Relaxed structures: Fddd TiSi2(001) on I-42d MgSiAs2(110)

7 cells of TiSi2(001) on 3 of MgSiAs2(110), with [3-10] along [1-10]; the film is strained by +1.0% and −3.9% in the plane and +0.8% along its normal. The learned potential PET-MAD placed the film on the substrate, for up to three pairs of terminations. DFT then relaxed up to 6 Å on each side of the interface, with the rest of the substrate held and the rest of the film rigid, and the same atoms of each slab alone.

The interface (66 As, 33 Mg, 117 Si and 42 Ti atoms), relaxed in r2SCAN+rVV10:
258
Lattice="5.1411 6.5733 0 -15.1772 6.5733 0 0 0 48" pbc="T T F"
As -12.785 7.2 6.888
As -6.012 7.2 6.888
As 0.76 7.2 6.888
As -8.299 4.167 7.322
As -1.526 4.167 7.322
As -9.93 10.74 7.322
Mg -3.932 3.062 7.673
Mg -12.336 9.635 7.673
Mg -5.563 9.635 7.673
Si -14.68 6.445 7.767
Si -7.908 6.445 7.767
Si -1.135 6.445 7.767
As -0.99 0.911 9.216
As -9.395 7.484 9.216
As -2.622 7.484 9.216
Mg -11.855 6.581 9.305
Mg -5.082 6.581 9.305
Mg 1.69 6.581 9.305
Si -0.794 3.27 9.38
Si -9.198 9.843 9.38
Si -2.426 9.843 9.38
As -5.337 4.006 9.614
As 1.436 4.006 9.614
As -6.968 10.579 9.614
As -8.705 3.976 11.341
As -1.932 3.976 11.341
As -10.336 10.549 11.341
Si -4.179 3.285 11.518
Mg -8.422 6.568 11.497
Mg -1.65 6.568 11.497
Mg 5.123 6.568 11.497
Si -12.584 9.859 11.518
Si -5.811 9.859 11.518
As -12.744 7.508 11.629
As -5.971 7.508 11.629
As 0.802 7.508 11.629
As -5.16 4.227 13.432
As 1.613 4.227 13.432
As -6.792 10.8 13.432
Mg -7.589 3.287 13.582
Mg -0.816 3.287 13.582
Si -11.791 6.573 13.582
Si -5.018 6.573 13.582
Si 1.755 6.573 13.582
Mg -9.22 9.86 13.582
As -1.143 0.703 13.733
As -9.548 7.276 13.733
As -2.775 7.276 13.733
As -12.934 7.276 15.518
As -6.161 7.276 15.518
As 0.612 7.276 15.518
Si 0 0 15.669
Mg -4.202 3.287 15.669
Mg 2.571 3.287 15.669
Si -8.404 6.573 15.669
Si -1.632 6.573 15.669
Mg -5.834 9.86 15.669
As -8.546 4.227 15.819
As -1.774 4.227 15.819
As -10.178 10.8 15.819
As -0.958 0.94 17.605
As -9.362 7.513 17.605
As -2.59 7.513 17.605
Si -7.589 3.287 17.755
Si -0.816 3.287 17.755
Mg -11.791 6.573 17.755
Mg -5.018 6.573 17.755
Mg 1.755 6.573 17.755
Si -9.22 9.86 17.755
As -5.346 3.99 17.905
As 1.427 3.99 17.905
As -6.977 10.563 17.905
As -8.732 3.99 19.691
As -1.959 3.99 19.691
As -10.363 10.563 19.691
Mg 0 0 19.841
Si -4.202 3.287 19.841
Si 2.571 3.287 19.841
Mg -8.404 6.573 19.841
Mg -1.632 6.573 19.841
Si -5.834 9.86 19.841
As -12.749 7.513 19.992
As -5.976 7.513 19.992
As 0.797 7.513 19.992
As -5.16 4.227 21.777
As 1.613 4.227 21.777
As -6.792 10.8 21.777
Mg -7.589 3.287 21.927
Mg -0.816 3.287 21.927
Si -11.791 6.573 21.927
Si -5.018 6.573 21.927
Si 1.755 6.573 21.927
Mg -9.22 9.86 21.927
As -1.143 0.703 22.078
As -9.548 7.276 22.078
As -2.775 7.276 22.078
As -13.005 7.333 23.765
As -6.146 7.275 23.856
As 0.6 7.301 23.893
Mg 2.564 3.307 23.991
Si 5.118 6.549 23.995
Si -8.372 6.567 23.97
Si -1.653 6.572 24.044
Mg -5.786 9.839 23.954
Mg -4.243 3.349 24.086
As -10.216 10.802 24.117
As -8.513 4.229 24.183
As -1.762 4.205 24.18
Mg -11.769 6.515 25.813
As -9.397 7.535 25.821
As -0.876 0.874 25.985
Si -0.624 3.233 26.025
As -2.649 7.554 25.996
Si -9.27 9.866 26.032
Mg 1.791 6.541 26.105
As -7.06 10.563 26.088
Si -7.556 3.341 26.151
Mg -5.195 6.789 26.246
As 1.587 3.953 26.275
As -5.354 4.186 26.34
As -1.673 3.894 27.974
As -8.909 4.053 27.961
Mg -1.449 6.473 28.026
Si -3.965 3.399 28.103
Mg -9.744 12.946 28.115
Mg -8.825 6.685 28.158
As -12.375 7.235 28.163
Si -6.082 10.12 28.171
As 0.903 7.626 28.341
Si -12.638 9.575 28.279
As -10.198 10.235 28.287
As -6.341 7.709 28.52
Si -6.766 11.044 30.306
Si 1.454 3.279 30.39
Si -4.02 3.668 30.461
Ti -9.149 4.232 30.542
Ti 3.192 5.178 30.528
Si 2.169 7.854 30.514
Ti -8.449 8.918 30.452
Si -0.484 0.742 30.578
Ti -1.241 3.335 30.568
Si 0.412 5.464 30.649
Ti -4.924 6.267 30.57
Si -10.116 6.866 30.567
Ti -12.866 7.115 30.592
Ti -0.532 8.01 30.587
Si -6.454 4.024 30.662
Si -2.17 5.963 30.652
Si -3.256 8.302 30.712
Si -5.738 8.79 30.739
Si -9.203 11.504 30.682
Si -7.518 6.347 30.776
Si -11.155 9.183 30.755
Ti 0.547 1.966 32.584
Ti -11.044 5.677 32.605
Si -2.162 2.264 32.727
Si -4.733 2.594 32.707
Si 2.255 4.134 32.691
Si -0.361 4.461 32.731
Ti -3.066 4.749 32.661
Si -5.754 5.081 32.747
Si -13.696 6.009 32.749
Si 4.007 6.327 32.705
Ti 1.306 6.669 32.665
Si -1.387 6.939 32.749
Ti -6.647 7.588 32.749
Si -9.34 7.869 32.696
Ti -2.278 9.461 32.741
Si -7.554 10.089 32.671
Ti -10.24 10.4 32.723
Si -8.387 5.364 32.782
Si -3.981 7.276 32.776
Si -11.95 8.189 32.779
Si -4.96 9.793 32.793
Si 0.024 3.176 34.844
Si -2.534 3.517 34.847
Si 1.827 5.409 34.838
Si -14.114 7.3 34.843
Ti -1.641 1.007 34.873
Ti -5.246 3.822 34.888
Si -7.946 4.128 34.885
Ti -0.864 5.69 34.888
Si -3.568 5.983 34.863
Si -6.151 6.342 34.883
Ti -8.85 6.645 34.892
Si -11.554 6.93 34.85
Si 0.801 7.89 34.851
Si -1.776 8.208 34.876
Ti -4.482 8.521 34.911
Si -7.185 8.836 34.864
Si -9.748 9.146 34.864
Ti -12.446 9.462 34.887
Si -5.386 11.049 34.859
Ti -8.086 11.339 34.883
Si -10.782 11.637 34.87
Si -0.743 2.122 36.994
Ti -3.443 2.416 36.968
Si -6.144 2.711 36.996
Ti 0.928 4.294 36.968
Si -1.772 4.589 36.996
Si -4.345 4.939 36.994
Ti -7.045 5.233 36.968
Si -9.746 5.528 36.996
Si -12.318 5.878 36.994
Si 2.599 6.467 36.996
Si 0.027 6.817 36.994
Ti -2.674 7.111 36.968
Si -5.374 7.406 36.996
Si -7.947 7.756 36.994
Ti -10.647 8.05 36.968
Si -13.348 8.345 36.996
Si -3.575 9.634 36.994
Ti -6.276 9.928 36.968
Si -8.976 10.223 36.996
Si -11.549 10.573 36.994
Ti -9.878 12.745 36.968
Si -0.343 0.86 39.104
Si 1.427 3.031 39.104
Si -3.945 3.677 39.104
Si -6.546 3.97 39.104
Si 0.427 5.555 39.104
Si -2.175 5.849 39.104
Si -7.547 6.494 39.104
Si -10.148 6.788 39.104
Si 2.197 7.727 39.104
Si -3.175 8.372 39.104
Si -5.777 8.666 39.104
Si -11.149 9.311 39.104
Si -6.777 11.189 39.104
Si -9.379 11.483 39.104
Ti -1.259 3.354 39.162
Ti -9.232 4.293 39.162
Ti 3.113 5.232 39.162
Ti -4.861 6.171 39.162
Ti -12.834 7.11 39.162
Ti -0.489 8.049 39.162
Ti -8.463 8.988 39.162
Ti 0.546 1.944 41.225
Si -2.205 2.157 41.23
Si -4.683 2.676 41.229
Si 2.166 4.035 41.23
Si -0.311 4.554 41.229
Ti -3.056 4.761 41.225
Si -5.807 4.974 41.23
Si -8.285 5.493 41.229
Ti -11.03 5.7 41.225
Si 4.06 6.432 41.229
Ti 1.315 6.64 41.225
Si -1.436 6.852 41.23
Si -3.913 7.371 41.229
Ti -6.658 7.579 41.225
Si -9.409 7.791 41.23
Si -11.886 8.31 41.229
Ti -2.287 9.457 41.225
Si -5.038 9.669 41.23
Si -7.515 10.188 41.229
Ti -10.26 10.396 41.225
Si -8.639 12.486 41.23

The strained slab of Fddd TiSi2(001) alone (84 Si and 42 Ti atoms), relaxed in r2SCAN+rVV10:
126
Lattice="5.1411 6.5733 0 -15.1772 6.5733 0 0 0 24" pbc="T T F"
Si -0.43 0.752 6.663
Si -2.871 1.296 6.663
Si 1.501 3.174 6.663
Ti -1.265 3.372 6.722
Si -4.032 3.569 6.663
Si -6.473 4.113 6.663
Ti -9.239 4.311 6.722
Ti 3.106 5.25 6.722
Si 0.34 5.447 6.663
Si -2.101 5.991 6.663
Ti -4.867 6.189 6.722
Si -7.634 6.386 6.663
Si -10.075 6.93 6.663
Ti -12.841 7.128 6.722
Ti -0.496 8.067 6.722
Si -3.262 8.264 6.663
Si -5.703 8.808 6.663
Ti -8.469 9.006 6.722
Si -11.236 9.203 6.663
Si -6.864 11.081 6.663
Si -9.305 11.625 6.663
Ti 0.536 1.963 8.738
Ti -3.066 4.78 8.738
Ti -11.039 5.719 8.738
Ti 1.306 6.658 8.738
Ti -6.668 7.597 8.738
Ti -2.296 9.475 8.738
Ti -10.269 10.414 8.738
Si -2.158 2.264 8.817
Si -4.743 2.601 8.817
Si 2.214 4.142 8.817
Si -0.372 4.479 8.817
Si -5.76 5.081 8.817
Si -8.345 5.418 8.817
Si -13.733 6.02 8.817
Si 3.999 6.357 8.817
Si -1.388 6.959 8.817
Si -3.974 7.296 8.817
Si -9.362 7.898 8.817
Si -11.947 8.235 8.817
Si -4.99 9.776 8.817
Si -7.576 10.113 8.817
Si 0.023 3.194 10.931
Si -2.552 3.549 10.932
Si -7.951 4.133 10.931
Si 1.82 5.427 10.932
Si -3.579 6.011 10.931
Si -6.154 6.366 10.932
Si -11.553 6.95 10.931
Si -14.127 7.305 10.932
Si 0.792 7.889 10.931
Si -1.782 8.244 10.932
Si -7.181 8.828 10.931
Si -9.755 9.183 10.932
Si -5.384 11.061 10.932
Si -10.783 11.645 10.931
Ti -1.65 1.024 10.963
Ti -5.252 3.841 10.963
Ti -0.88 5.719 10.963
Ti -8.853 6.658 10.963
Ti -4.482 8.536 10.963
Ti -12.455 9.475 10.963
Ti -8.084 11.353 10.963
Ti -3.45 2.432 13.032
Ti 0.922 4.31 13.032
Ti -7.052 5.249 13.032
Ti -2.68 7.127 13.032
Ti -10.654 8.066 13.032
Ti -6.282 9.944 13.032
Ti -9.884 12.761 13.032
Si -0.749 2.138 13.058
Si -6.15 2.727 13.061
Si -1.779 4.605 13.061
Si -4.351 4.955 13.058
Si -9.752 5.544 13.061
Si -12.325 5.894 13.058
Si 2.593 6.483 13.061
Si 0.02 6.833 13.058
Si -5.38 7.422 13.061
Si -7.953 7.772 13.058
Si -13.354 8.361 13.061
Si -3.582 9.65 13.058
Si -8.982 10.239 13.061
Si -11.555 10.589 13.058
Si -0.349 0.876 15.168
Si 1.421 3.047 15.168
Ti -1.265 3.37 15.226
Si -3.951 3.693 15.168
Si -6.553 3.986 15.168
Ti -9.238 4.309 15.226
Ti 3.107 5.248 15.226
Si 0.42 5.571 15.168
Si -2.181 5.864 15.168
Ti -4.867 6.187 15.226
Si -7.553 6.51 15.168
Si -10.154 6.803 15.168
Ti -12.84 7.126 15.226
Si 2.19 7.742 15.168
Ti -0.495 8.065 15.226
Si -3.181 8.388 15.168
Si -5.783 8.682 15.168
Ti -8.469 9.004 15.226
Si -11.155 9.327 15.168
Si -6.783 11.205 15.168
Si -9.385 11.499 15.168
Ti 0.539 1.96 17.29
Si -2.212 2.173 17.295
Si -4.689 2.692 17.294
Si 2.16 4.051 17.295
Si -0.318 4.57 17.294
Ti -3.062 4.777 17.29
Si -5.813 4.99 17.295
Si -8.291 5.509 17.294
Ti -11.036 5.716 17.29
Si 4.054 6.448 17.294
Ti 1.309 6.655 17.29
Si -1.442 6.868 17.295
Si -3.919 7.387 17.294
Ti -6.664 7.595 17.29
Si -9.415 7.807 17.295
Si -11.893 8.326 17.294
Ti -2.293 9.473 17.29
Si -5.044 9.685 17.295
Si -7.521 10.204 17.294
Ti -10.266 10.412 17.29
Si -8.646 12.502 17.295
